Relaxed structures from a DFT study of interstitial F at the coincidence interface of Al-terminated θ-CuAl2(001) with two sheets of graphene

They can include metastable forms and reference structures, such as a clean host or a free molecule. Learned potentials proposed many of the starting structures, and made any amorphous part.

A periodic cell (Al64Cu32F), relaxed in r2SCAN+rVV10:
97
Lattice="11.9776 0 0 0 11.9776 0 0 0 9.5793" pbc="T T T"
Al 2.116 1.092 0.003
Al 8.168 1.058 0.002
Al 4.837 1.887 0.001
Al 11.13 2.18 0.003
F 6.089 3.138 0.006
Al 1.048 4.095 0.002
Al 7.34 4.388 0.002
Al 4.01 5.217 0.002
Al 10.061 5.183 0.002
Al 2.12 7.101 0.002
Al 8.134 7.109 0.003
Al 5.132 8.177 0.002
Al 11.128 8.174 0.003
Al 1.05 10.078 0.002
Al 7.046 10.076 0.003
Al 4.043 11.144 0.002
Al 10.057 11.152 0.003
Cu 0.107 0.138 1.201
Cu 6.107 0.139 1.209
Cu 9.086 3.119 1.21
Cu 3.091 3.155 1.21
Cu 0.095 6.136 1.202
Cu 6.072 6.134 1.211
Cu 3.088 9.131 1.201
Cu 9.089 9.122 1.202
Al 10.047 1.091 2.396
Al 1.049 2.183 2.395
Al 11.129 4.092 2.395
Al 2.131 5.184 2.399
Al 4.042 7.092 2.398
Al 10.034 7.081 2.407
Al 1.051 8.173 2.397
Al 7.044 8.177 2.396
Al 5.134 10.075 2.393
Al 11.128 10.08 2.397
Al 2.143 11.169 2.405
Al 8.136 11.159 2.4
Al 4.052 1.098 2.455
Al 7.071 2.157 2.5
Al 5.109 4.118 2.502
Al 8.129 5.177 2.459
Cu 0.101 0.141 3.594
Cu 6.093 0.116 3.603
Cu 3.066 3.141 3.604
Cu 9.114 3.133 3.604
Cu 0.099 6.137 3.595
Cu 6.083 6.161 3.605
Cu 3.091 9.126 3.593
Cu 9.088 9.128 3.595
Al 2.134 1.091 4.795
Al 8.159 1.066 4.793
Al 5.133 2.183 4.792
Al 11.141 2.174 4.793
Al 1.037 4.101 4.792
Al 7.045 4.092 4.793
Al 4.018 5.209 4.792
Al 10.044 5.184 4.79
Al 2.127 7.097 4.793
Al 8.135 7.092 4.793
Al 5.128 8.189 4.792
Al 11.127 8.174 4.794
Al 1.051 10.079 4.79
Al 7.049 10.064 4.792
Al 4.043 11.161 4.792
Al 10.051 11.155 4.792
Cu 0.101 0.138 5.989
Cu 6.094 0.114 5.979
Cu 3.063 3.142 5.98
Cu 9.111 3.134 5.98
Cu 0.099 6.134 5.991
Cu 6.085 6.159 5.981
Cu 3.09 9.125 5.989
Cu 9.087 9.127 5.992
Al 4.048 1.097 7.124
Al 7.068 2.158 7.083
Al 5.107 4.117 7.085
Al 8.126 5.177 7.128
Al 10.047 1.09 7.185
Al 1.049 2.183 7.189
Al 11.129 4.092 7.189
Al 2.13 5.184 7.189
Al 4.042 7.093 7.185
Al 10.034 7.084 7.18
Al 1.05 8.172 7.187
Al 7.044 8.178 7.191
Al 5.134 10.075 7.188
Al 11.127 10.079 7.188
Al 2.144 11.171 7.178
Al 8.136 11.161 7.186
Cu 0.105 0.139 8.383
Cu 6.106 0.141 8.373
Cu 9.087 3.12 8.375
Cu 3.092 3.155 8.374
Cu 0.093 6.137 8.383
Cu 6.071 6.136 8.376
Cu 3.088 9.13 8.382
Cu 9.09 9.122 8.384

A periodic cell (Al64Cu32F), relaxed in r2SCAN+rVV10:
97
Lattice="11.9776 0 0 0 11.9776 0 0 0 9.5793" pbc="T T T"
Al 8.024 0.946 0.013
Al 6.948 9.939 0.003
Al 9.932 11.019 0.009
Al 10.978 1.994 0.057
Cu 3.158 2.837 1.201
Cu 8.95 2.978 1.213
F 1.501 4.493 1.201
Cu 6.03 6.009 1.189
Cu 11.823 6.149 1.202
Cu 3.016 9.021 1.192
Cu 8.983 8.991 1.2
Cu 11.965 11.944 1.21
Cu 5.997 11.974 1.202
Al 4.003 6.993 2.345
Al 3.964 0.889 2.442
Al 9.928 0.941 2.419
Al 0.943 1.969 2.449
Al 6.911 2.049 2.409
Al 10.957 3.932 2.448
Al 5.019 3.994 2.405
Al 8.021 5.022 2.406
Al 9.877 6.959 2.44
Al 1.003 8.01 2.408
Al 6.957 8.041 2.389
Al 5.049 9.946 2.393
Al 11.035 9.903 2.408
Al 2.03 11.012 2.408
Al 8.032 11.026 2.399
Al 2.182 5.174 2.731
Cu 2.993 2.977 3.596
Cu 8.954 2.986 3.611
Cu 5.996 6.006 3.592
Cu 11.963 5.982 3.598
Cu 3.014 8.987 3.594
Cu 8.983 9 3.601
Cu 11.971 11.944 3.61
Cu 6.007 11.974 3.603
Al 2.054 0.93 4.804
Al 8.029 0.95 4.802
Al 5.039 2.036 4.789
Al 11.006 2.019 4.795
Al 0.924 3.913 4.8
Al 6.928 3.951 4.794
Al 3.976 5.041 4.839
Al 9.915 5.049 4.805
Al 2.047 6.967 4.843
Al 8.028 6.96 4.792
Al 5.051 8.043 4.79
Al 11.023 8.03 4.79
Al 0.96 9.919 4.797
Al 6.95 9.94 4.795
Al 3.965 11.02 4.793
Al 9.932 11.027 4.798
Cu 5.992 0 5.992
Cu 3.005 2.991 5.99
Cu 8.973 2.989 5.997
Cu 6.008 5.998 5.984
Cu 11.976 5.995 5.992
Cu 3.007 8.999 5.986
Cu 8.988 8.987 5.99
Cu 11.973 11.966 5.996
Al 0.956 2.02 7.139
Al 11.004 3.946 7.143
Al 9.929 0.944 7.192
Al 3.957 0.957 7.192
Al 6.953 2.026 7.189
Al 5.066 3.938 7.176
Al 8.053 5.036 7.188
Al 2.079 5.073 7.182
Al 3.975 6.968 7.187
Al 9.941 6.951 7.193
Al 6.951 8.037 7.18
Al 0.949 8.057 7.178
Al 5.049 9.937 7.184
Al 11.015 9.944 7.189
Al 2.042 11.045 7.185
Al 8.031 11.024 7.187
Cu 11.966 0 8.388
Cu 3.017 3.005 8.384
Cu 8.985 2.981 8.39
Cu 0.01 6.01 8.386
Cu 6.027 6 8.37
Cu 3.01 9.02 8.372
Cu 8.973 8.99 8.379
Cu 5.998 11.965 8.381
Al 0.821 3.813 9.25
Al 5.104 2.028 9.542
Al 4.024 5.055 9.534
Al 2.06 7.018 9.533
Al 11.016 8.098 9.54
Al 2 0.977 9.574
Al 6.96 3.965 9.575
Al 9.961 4.993 9.577
Al 8.069 6.938 9.572
Al 5.052 8.046 9.563
Al 0.973 9.952 9.574
Al 3.945 11.062 9.574

A periodic cell (Al60C80Cu30F), relaxed in r2SCAN+rVV10 with the first 58 atoms held:
171
Lattice="5.9905 5.9905 0 -11.981 5.9905 0 -0.4196 -0.4196 19.7198" pbc="T T T"
C -1.664 1.918 14.944
C -3.055 2.309 14.935
C 0.729 2.502 14.941
C -0.66 2.914 14.92
C -5.859 3.106 14.927
C -7.25 3.51 14.918
C -1.061 4.307 14.917
C -2.451 4.716 14.936
C -7.655 4.902 14.927
C -9.041 5.315 14.938
C -0.06 5.302 14.94
C -5.254 5.507 14.93
C 3.722 5.499 14.941
C 2.335 5.91 14.925
C -2.864 6.102 14.932
C -4.254 6.506 14.918
C -9.45 6.704 14.92
C -10.842 7.105 14.925
C 1.934 7.302 14.92
C -8.452 7.706 14.935
C 0.545 7.71 14.938
C -4.659 7.897 14.932
C -6.044 8.309 14.936
C -2.257 8.504 14.942
C -8.843 9.097 14.944
C -6.454 9.7 14.917
C -7.846 10.1 14.92
C -5.459 10.701 14.94
C -1.261 0.516 14.996
C 1.737 3.51 14.996
C -3.456 3.708 14.985
C -4.858 4.113 14.963
C 1.332 4.911 14.953
C -6.648 5.902 14.963
C -11.84 6.102 14.953
C -0.46 6.701 14.998
C -1.862 7.109 14.981
C -7.053 7.305 14.985
C -3.652 8.898 14.981
C -4.059 10.301 14.998
Cu -1.098 0.675 17.244
Cu 1.895 3.673 17.244
Cu -3.961 3.789 17.232
Cu -6.971 6.799 17.232
Cu -0.973 6.787 17.231
Cu -3.974 9.788 17.231
Al -3.086 1.701 18.49
Al -6.033 2.825 18.484
Al -0.11 2.755 18.494
Al -7.935 4.728 18.484
Al -1.942 4.727 18.487
Al 3.975 4.66 18.494
Al -10.982 5.792 18.486
Al -4.933 5.828 18.483
Al 1.022 5.769 18.486
Al -9.06 7.675 18.49
Al -3.03 7.73 18.478
Al -6.034 8.819 18.487
Al 1.439 2.106 1.106
Al -1.541 3.209 1.095
Al -5.631 5.134 1.083
Al 0.346 5.114 1.103
Al -8.627 6.225 1.097
Al -2.637 6.229 1.087
Al 3.33 6.201 1.109
Al -4.529 8.123 1.096
Al 1.462 8.118 1.085
Al -7.543 9.209 1.1
Al -1.533 9.225 1.1
Al -5.64 11.101 1.107
Cu -0.603 1.16 2.3
Cu -3.584 4.173 2.266
Cu 2.396 4.155 2.302
Cu -6.581 7.173 2.289
Cu -0.587 7.168 2.27
Cu -3.589 10.166 2.29
Al -5.621 3.211 3.443
Al -1.546 5.127 3.442
Al -2.628 2.132 3.459
Al 0.377 3.183 3.49
Al -7.554 5.146 3.473
Al 4.419 5.13 3.483
Al -10.531 6.211 3.474
Al -4.549 6.202 3.451
Al 1.441 6.194 3.462
Al -8.629 8.111 3.477
Al -2.623 8.127 3.451
Al -5.611 9.192 3.471
Cu -3.584 4.167 4.645
Cu -0.592 7.161 4.65
Cu -0.598 1.173 4.702
Cu 2.392 4.164 4.707
Cu -6.579 7.153 4.691
Cu -3.573 10.151 4.69
Al -4.531 2.114 5.792
Al -1.545 3.23 5.817
Al -5.625 5.097 5.806
Al 0.34 5.123 5.825
Al -2.64 6.211 5.794
Al -4.525 8.098 5.839
Al -7.51 9.223 5.771
Al -1.519 9.196 5.815
Al -5.644 11.085 5.764
Al 1.452 2.111 5.886
Al -8.636 6.212 5.871
Al 3.343 6.214 5.863
Cu -3.585 4.164 7.069
Cu -6.582 7.131 7.148
Cu -0.593 7.16 7.08
Cu -3.552 10.149 7.147
Cu -0.595 1.194 7.166
Cu 2.38 4.164 7.174
Al 0.182 3.384 8.041
Al -7.351 4.942 8.023
Al -8.548 8.178 8.03
Al -2.691 2.12 8.078
Al -5.525 3.115 8.137
Al 4.501 5.063 8.076
Al -1.642 5.213 8.142
Al -10.653 6.068 8.068
Al -4.495 6.206 8.07
Al 1.46 6.265 8.081
Al -2.657 8.048 8.062
Al -5.64 9.213 8.086
F -9.58 7.119 9.104
C -1.319 0.629 11.635
C -2.712 1.033 11.626
C -0.316 1.633 11.646
C -3.116 2.426 11.619
C -4.51 2.831 11.617
C -0.72 3.026 11.637
C -2.113 3.43 11.622
C -7.31 3.625 11.64
C -8.702 4.029 11.64
C 0.283 4.029 11.64
C -4.915 4.224 11.628
C 4.071 4.224 11.633
C -6.307 4.628 11.643
C 2.679 4.628 11.637
C -2.518 4.822 11.615
C -3.911 5.227 11.622
C 5.075 5.227 11.632
C -9.106 5.422 11.649
C -0.121 5.421 11.625
C -10.5 5.827 11.648
C -1.514 5.826 11.615
C -6.711 6.02 11.645
C 2.276 6.02 11.625
C 0.882 6.425 11.617
C -4.315 6.62 11.628
C -5.707 7.024 11.633
C -1.919 7.22 11.625
C -3.311 7.623 11.631
C 0.477 7.818 11.616
C -0.916 8.223 11.626
C -6.112 8.416 11.626
C -7.505 8.821 11.636
C -3.715 9.016 11.632
C -5.108 9.42 11.623
C -5.513 10.814 11.633
C 1.076 1.23 11.664
C 2.079 2.233 11.674
C 1.676 3.624 11.653
C -8.104 6.425 11.655
C -8.508 7.818 11.662
Cu -1.041 0.728 19.619
Cu 1.953 3.729 19.619
Cu -3.997 3.765 19.598
Cu -6.994 6.764 19.605
Cu -1.004 6.762 19.602
Cu -3.997 9.753 19.608

A periodic cell (Al60C80Cu30F), relaxed in r2SCAN+rVV10 with the first 58 atoms held:
171
Lattice="5.9905 5.9905 0 -11.981 5.9905 0 -0.4196 -0.4196 19.7198" pbc="T T T"
C -1.664 1.918 14.944
C -3.055 2.309 14.935
C 0.729 2.502 14.941
C -0.66 2.914 14.92
C -5.859 3.106 14.927
C -7.25 3.51 14.918
C -1.061 4.307 14.917
C -2.451 4.716 14.936
C -7.655 4.902 14.927
C -9.041 5.315 14.938
C -0.06 5.302 14.94
C -5.254 5.507 14.93
C 3.722 5.499 14.941
C 2.335 5.91 14.925
C -2.864 6.102 14.932
C -4.254 6.506 14.918
C -9.45 6.704 14.92
C -10.842 7.105 14.925
C 1.934 7.302 14.92
C -8.452 7.706 14.935
C 0.545 7.71 14.938
C -4.659 7.897 14.932
C -6.044 8.309 14.936
C -2.257 8.504 14.942
C -8.843 9.097 14.944
C -6.454 9.7 14.917
C -7.846 10.1 14.92
C -5.459 10.701 14.94
C -1.261 0.516 14.996
C 1.737 3.51 14.996
C -3.456 3.708 14.985
C -4.858 4.113 14.963
C 1.332 4.911 14.953
C -6.648 5.902 14.963
C -11.84 6.102 14.953
C -0.46 6.701 14.998
C -1.862 7.109 14.981
C -7.053 7.305 14.985
C -3.652 8.898 14.981
C -4.059 10.301 14.998
Cu -1.098 0.675 17.244
Cu 1.895 3.673 17.244
Cu -3.961 3.789 17.232
Cu -6.971 6.799 17.232
Cu -0.973 6.787 17.231
Cu -3.974 9.788 17.231
Al -3.086 1.701 18.49
Al -6.033 2.825 18.484
Al -0.11 2.755 18.494
Al -7.935 4.728 18.484
Al -1.942 4.727 18.487
Al 3.975 4.66 18.494
Al -10.982 5.792 18.486
Al -4.933 5.828 18.483
Al 1.022 5.769 18.486
Al -9.06 7.675 18.49
Al -3.03 7.73 18.478
Al -6.034 8.819 18.487
Al 1.435 2.109 1.107
Al -1.545 3.214 1.089
Al -5.636 5.135 1.082
Al 0.341 5.118 1.098
Al -8.627 6.225 1.103
Al -2.64 6.232 1.092
Al 3.329 6.204 1.105
Al -4.536 8.129 1.102
Al 1.458 8.121 1.089
Al -7.539 9.211 1.097
Al -1.535 9.23 1.1
Al -5.642 11.101 1.105
Cu -0.609 1.164 2.29
Cu -3.592 4.178 2.27
Cu 2.392 4.161 2.292
Cu -6.585 7.174 2.293
Cu -0.591 7.176 2.274
Cu -3.591 10.17 2.297
Al -5.634 3.223 3.448
Al -1.547 5.128 3.44
Al -2.632 2.139 3.457
Al 0.353 3.207 3.465
Al 4.426 5.126 3.477
Al -7.558 5.15 3.484
Al -10.553 6.198 3.473
Al -4.564 6.206 3.457
Al 1.433 6.201 3.46
Al -8.614 8.132 3.475
Al -2.627 8.143 3.456
Al -5.622 9.2 3.483
Cu -0.604 1.177 4.686
Cu -3.595 4.173 4.655
Cu 2.388 4.172 4.688
Cu -6.586 7.172 4.697
Cu -0.599 7.172 4.66
Cu -3.593 10.161 4.7
Al -2.685 6.256 5.73
Al -4.543 2.126 5.797
Al 1.491 2.079 5.774
Al -1.541 3.246 5.817
Al -5.648 5.117 5.825
Al 0.322 5.118 5.822
Al 3.344 6.215 5.827
Al -1.539 9.221 5.834
Al -8.609 6.194 5.873
Al -4.566 8.139 5.868
Al -7.536 9.218 5.852
Al -5.644 11.109 5.853
Cu -0.605 1.195 7.135
Cu -3.588 4.167 7.088
Cu 2.379 4.179 7.137
Cu -0.597 7.163 7.097
Cu -6.589 7.168 7.162
Cu -3.59 10.161 7.164
Al -2.717 2.079 8.028
Al 0.359 3.214 7.968
Al 1.496 6.287 8.032
Al -5.63 3.215 8.079
Al -7.465 5.055 8.097
Al 4.46 5.107 8.091
Al -1.759 5.328 8.08
Al -4.517 6.224 8.076
Al -10.511 6.253 8.101
Al -8.681 8.09 8.096
Al -2.672 8.076 8.069
Al -5.688 9.263 8.115
F -0.683 4.244 9.083
C -1.226 0.58 11.637
C -2.618 0.983 11.635
C 1.17 1.18 11.638
C -0.222 1.584 11.646
C 2.173 2.182 11.641
C -3.022 2.377 11.631
C -4.416 2.782 11.625
C -2.019 3.38 11.647
C -7.216 3.576 11.636
C -8.608 3.979 11.628
C -4.821 4.175 11.632
C 4.165 4.174 11.628
C -6.213 4.579 11.636
C 2.773 4.579 11.638
C -2.424 4.773 11.641
C -3.817 5.178 11.633
C 5.169 5.178 11.628
C -9.013 5.372 11.62
C -10.406 5.777 11.621
C -1.42 5.777 11.646
C -6.617 5.971 11.628
C 2.37 5.971 11.635
C -8.01 6.375 11.62
C 0.976 6.375 11.635
C -4.221 6.571 11.633
C -5.614 6.974 11.625
C -1.825 7.17 11.64
C -3.218 7.574 11.638
C -8.415 7.769 11.623
C 0.571 7.769 11.627
C -0.822 8.174 11.635
C -6.019 8.367 11.616
C -7.411 8.772 11.621
C -3.621 8.967 11.628
C -5.015 9.371 11.616
C -5.419 10.764 11.623
C -0.626 2.976 11.664
C 1.769 3.575 11.652
C 0.378 3.979 11.672
C -0.026 5.372 11.659
Cu -1.041 0.728 19.614
Cu 1.952 3.729 19.616
Cu -3.999 3.766 19.598
Cu -6.995 6.764 19.607
Cu -1.006 6.764 19.602
Cu -3.998 9.756 19.613

A periodic cell (Al60C80Cu30F), relaxed in r2SCAN+rVV10 with the first 58 atoms held:
171
Lattice="5.9905 5.9905 0 -11.981 5.9905 0 -0.4196 -0.4196 19.7198" pbc="T T T"
C -1.664 1.918 14.944
C -3.055 2.309 14.935
C 0.729 2.502 14.941
C -0.66 2.914 14.92
C -5.859 3.106 14.927
C -7.25 3.51 14.918
C -1.061 4.307 14.917
C -2.451 4.716 14.936
C -7.655 4.902 14.927
C -9.041 5.315 14.938
C -0.06 5.302 14.94
C -5.254 5.507 14.93
C 3.722 5.499 14.941
C 2.335 5.91 14.925
C -2.864 6.102 14.932
C -4.254 6.506 14.918
C -9.45 6.704 14.92
C -10.842 7.105 14.925
C 1.934 7.302 14.92
C -8.452 7.706 14.935
C 0.545 7.71 14.938
C -4.659 7.897 14.932
C -6.044 8.309 14.936
C -2.257 8.504 14.942
C -8.843 9.097 14.944
C -6.454 9.7 14.917
C -7.846 10.1 14.92
C -5.459 10.701 14.94
C -1.261 0.516 14.996
C 1.737 3.51 14.996
C -3.456 3.708 14.985
C -4.858 4.113 14.963
C 1.332 4.911 14.953
C -6.648 5.902 14.963
C -11.84 6.102 14.953
C -0.46 6.701 14.998
C -1.862 7.109 14.981
C -7.053 7.305 14.985
C -3.652 8.898 14.981
C -4.059 10.301 14.998
Cu -1.098 0.675 17.244
Cu 1.895 3.673 17.244
Cu -3.961 3.789 17.232
Cu -6.971 6.799 17.232
Cu -0.973 6.787 17.231
Cu -3.974 9.788 17.231
Al -3.086 1.701 18.49
Al -6.033 2.825 18.484
Al -0.11 2.755 18.494
Al -7.935 4.728 18.484
Al -1.942 4.727 18.487
Al 3.975 4.66 18.494
Al -10.982 5.792 18.486
Al -4.933 5.828 18.483
Al 1.022 5.769 18.486
Al -9.06 7.675 18.49
Al -3.03 7.73 18.478
Al -6.034 8.819 18.487
Al 1.434 2.111 1.115
Al -1.54 3.212 1.094
Al -5.63 5.133 1.077
Al 0.345 5.114 1.102
Al -8.628 6.228 1.096
Al -2.637 6.23 1.09
Al 3.334 6.199 1.115
Al -4.531 8.124 1.093
Al 1.462 8.12 1.092
Al -7.544 9.215 1.096
Al -1.531 9.226 1.094
Al -5.648 11.105 1.105
Cu -0.606 1.167 2.308
Cu -3.581 4.176 2.27
Cu 2.391 4.16 2.309
Cu -6.582 7.177 2.276
Cu -0.589 7.166 2.273
Cu -3.592 10.169 2.279
Al -5.628 3.22 3.439
Al -7.538 5.133 3.448
Al -1.542 5.125 3.449
Al -4.553 6.204 3.447
Al -2.623 8.133 3.448
Al -2.62 2.139 3.468
Al 0.372 3.189 3.503
Al 4.42 5.136 3.501
Al -10.556 6.201 3.474
Al 1.437 6.19 3.466
Al -8.616 8.136 3.471
Al -5.628 9.209 3.46
Cu -0.599 1.17 4.717
Cu -3.586 4.174 4.657
Cu 2.398 4.169 4.718
Cu -6.581 7.164 4.668
Cu -0.595 7.166 4.657
Cu -3.584 10.159 4.669
Al -4.495 2.084 5.731
Al -1.538 3.226 5.841
Al -5.646 5.097 5.807
Al 0.346 5.117 5.842
Al -2.639 6.216 5.793
Al -8.681 6.266 5.75
Al -4.536 8.113 5.801
Al -1.516 9.222 5.81
Al -5.635 11.102 5.85
Al 1.419 2.152 5.899
Al 3.375 6.188 5.898
Al -7.527 9.211 5.851
Cu -3.6 4.177 7.091
Cu -6.577 7.146 7.108
Cu -0.603 7.176 7.093
Cu -3.569 10.152 7.106
Cu -0.595 1.175 7.194
Cu 2.404 4.171 7.194
Al -7.579 5.165 7.968
Al -4.476 6.267 8.013
Al -2.7 8.051 8.011
Al -2.687 2.115 8.088
Al -5.456 3.042 8.056
Al 0.261 3.316 8.106
Al 4.546 5.025 8.107
Al -1.574 5.151 8.094
Al -10.476 6.221 8.099
Al 1.456 6.257 8.091
Al -8.644 8.059 8.096
Al -5.603 9.18 8.101
F -6.538 4.121 9.066
C -1.185 0.575 11.624
C -2.577 0.979 11.624
C -0.182 1.578 11.623
C -2.982 2.372 11.624
C -4.376 2.777 11.639
C -0.586 2.971 11.62
C -1.979 3.375 11.62
C 1.81 3.57 11.625
C 0.417 3.975 11.621
C 2.814 4.573 11.622
C -2.384 4.768 11.618
C -3.777 5.173 11.637
C -8.972 5.367 11.637
C 0.013 5.367 11.62
C -10.366 5.772 11.62
C -1.38 5.772 11.617
C 2.41 5.966 11.621
C -7.969 6.37 11.639
C 1.016 6.37 11.62
C -4.18 6.566 11.638
C -5.573 6.969 11.637
C -10.77 7.166 11.623
C -1.785 7.166 11.637
C -3.177 7.569 11.64
C -8.374 7.764 11.624
C 0.611 7.764 11.637
C -9.767 8.168 11.625
C -5.978 8.362 11.618
C -7.37 8.767 11.62
C -3.58 8.961 11.637
C -4.974 9.366 11.617
C -7.775 10.159 11.62
C -5.378 10.759 11.62
C -6.771 11.163 11.621
C -7.176 3.571 11.689
C -8.567 3.974 11.656
C -4.781 4.17 11.663
C -6.172 4.574 11.696
C -6.576 5.965 11.662
C -0.782 8.169 11.656
Cu -1.041 0.73 19.623
Cu 1.952 3.728 19.624
Cu -3.996 3.765 19.598
Cu -6.995 6.765 19.599
Cu -1.003 6.761 19.602
Cu -3.998 9.755 19.604

A periodic cell (Al60C80Cu30F), relaxed in r2SCAN+rVV10 with the first 58 atoms held:
171
Lattice="5.9905 5.9905 0 -11.981 5.9905 0 -0.4196 -0.4196 19.7198" pbc="T T T"
C -1.664 1.918 14.944
C -3.055 2.309 14.935
C 0.729 2.502 14.941
C -0.66 2.914 14.92
C -5.859 3.106 14.927
C -7.25 3.51 14.918
C -1.061 4.307 14.917
C -2.451 4.716 14.936
C -7.655 4.902 14.927
C -9.041 5.315 14.938
C -0.06 5.302 14.94
C -5.254 5.507 14.93
C 3.722 5.499 14.941
C 2.335 5.91 14.925
C -2.864 6.102 14.932
C -4.254 6.506 14.918
C -9.45 6.704 14.92
C -10.842 7.105 14.925
C 1.934 7.302 14.92
C -8.452 7.706 14.935
C 0.545 7.71 14.938
C -4.659 7.897 14.932
C -6.044 8.309 14.936
C -2.257 8.504 14.942
C -8.843 9.097 14.944
C -6.454 9.7 14.917
C -7.846 10.1 14.92
C -5.459 10.701 14.94
C -1.261 0.516 14.996
C 1.737 3.51 14.996
C -3.456 3.708 14.985
C -4.858 4.113 14.963
C 1.332 4.911 14.953
C -6.648 5.902 14.963
C -11.84 6.102 14.953
C -0.46 6.701 14.998
C -1.862 7.109 14.981
C -7.053 7.305 14.985
C -3.652 8.898 14.981
C -4.059 10.301 14.998
Cu -1.098 0.675 17.244
Cu 1.895 3.673 17.244
Cu -3.961 3.789 17.232
Cu -6.971 6.799 17.232
Cu -0.973 6.787 17.231
Cu -3.974 9.788 17.231
Al -3.086 1.701 18.49
Al -6.033 2.825 18.484
Al -0.11 2.755 18.494
Al -7.935 4.728 18.484
Al -1.942 4.727 18.487
Al 3.975 4.66 18.494
Al -10.982 5.792 18.486
Al -4.933 5.828 18.483
Al 1.022 5.769 18.486
Al -9.06 7.675 18.49
Al -3.03 7.73 18.478
Al -6.034 8.819 18.487
Al 1.432 2.114 1.114
Al -1.543 3.212 1.091
Al -5.633 5.139 1.075
Al 0.342 5.115 1.11
Al -8.628 6.248 1.083
Al -2.637 6.232 1.089
Al 3.336 6.201 1.113
Al -4.528 8.126 1.089
Al 1.463 8.112 1.087
Al -7.544 9.22 1.099
Al -1.524 9.226 1.093
Al -5.65 11.113 1.095
Cu -3.583 10.188 2.244
Cu -0.608 1.172 2.294
Cu -3.588 4.175 2.257
Cu 2.389 4.166 2.309
Cu -6.58 7.184 2.276
Cu -0.59 7.162 2.279
Al -5.628 3.203 3.445
Al -7.526 5.157 3.448
Al -10.543 6.235 3.444
Al -4.548 6.212 3.448
Al -2.631 8.14 3.433
Al -5.616 9.216 3.45
Al -2.631 2.128 3.457
Al 0.374 3.196 3.508
Al -1.549 5.127 3.46
Al 4.421 5.136 3.5
Al 1.432 6.191 3.491
Al -8.601 8.147 3.487
Cu -3.596 4.171 4.615
Cu -3.579 10.203 4.602
Cu -0.6 1.174 4.7
Cu 2.409 4.165 4.724
Cu -6.556 7.18 4.679
Cu -0.614 7.16 4.671
Al -1.54 3.227 5.821
Al -5.622 5.143 5.841
Al -2.648 6.215 5.833
Al -8.62 6.275 5.795
Al 1.448 8.07 5.784
Al -4.498 8.161 5.776
Al -1.52 9.248 5.752
Al -5.638 11.108 5.8
Al 1.427 2.154 5.904
Al 0.353 5.12 5.859
Al 3.367 6.186 5.92
Al -7.511 9.196 5.856
Cu -3.636 4.133 6.984
Cu -3.572 10.255 6.995
Cu -0.648 7.148 7.123
Cu -6.519 7.167 7.146
Cu -0.613 1.163 7.173
Cu 2.419 4.172 7.223
Al -5.675 3.225 8.041
Al -2.709 2.142 8.085
Al 0.206 3.343 8.095
Al 4.685 4.903 8.07
Al -7.51 5.126 8.062
Al -10.518 6.224 8.099
Al 1.439 6.278 8.118
Al -4.324 6.361 8.053
Al -8.644 8.029 8.102
Al -2.546 8.402 8.111
Al -1.676 5.131 8.189
Al -5.355 9.066 8.224
F -3.069 5.691 9.286
C 2.734 4.489 11.642
C -9.052 5.283 11.643
C -10.446 5.688 11.638
C 2.33 5.882 11.643
C -8.049 6.286 11.644
C 0.936 6.286 11.649
C -10.851 7.082 11.643
C -8.454 7.679 11.638
C -9.847 8.085 11.644
C -7.45 8.683 11.641
C -7.855 10.076 11.639
C -5.459 10.675 11.649
C -6.851 11.079 11.644
C -1.265 0.491 11.65
C -0.262 1.495 11.654
C -3.063 2.288 11.67
C -4.455 2.692 11.671
C -0.666 2.887 11.674
C -2.059 3.292 11.695
C -7.255 3.486 11.67
C 1.73 3.486 11.651
C 0.338 3.89 11.67
C -4.859 4.086 11.702
C -6.253 4.489 11.681
C -2.464 4.683 11.737
C -3.857 5.087 11.745
C -0.068 5.283 11.676
C -1.46 5.686 11.711
C -6.657 5.881 11.67
C -4.261 6.48 11.726
C -5.652 6.885 11.683
C 3.333 6.885 11.652
C -1.865 7.08 11.701
C -3.257 7.484 11.709
C 0.532 7.68 11.658
C -0.862 8.083 11.672
C -6.058 8.278 11.658
C -3.66 8.876 11.677
C -5.054 9.282 11.659
C -2.657 9.88 11.661
Cu -1.04 0.733 19.613
Cu 1.95 3.73 19.625
Cu -3.997 3.765 19.597
Cu -6.993 6.768 19.597
Cu -1.004 6.761 19.604
Cu -3.995 9.759 19.593
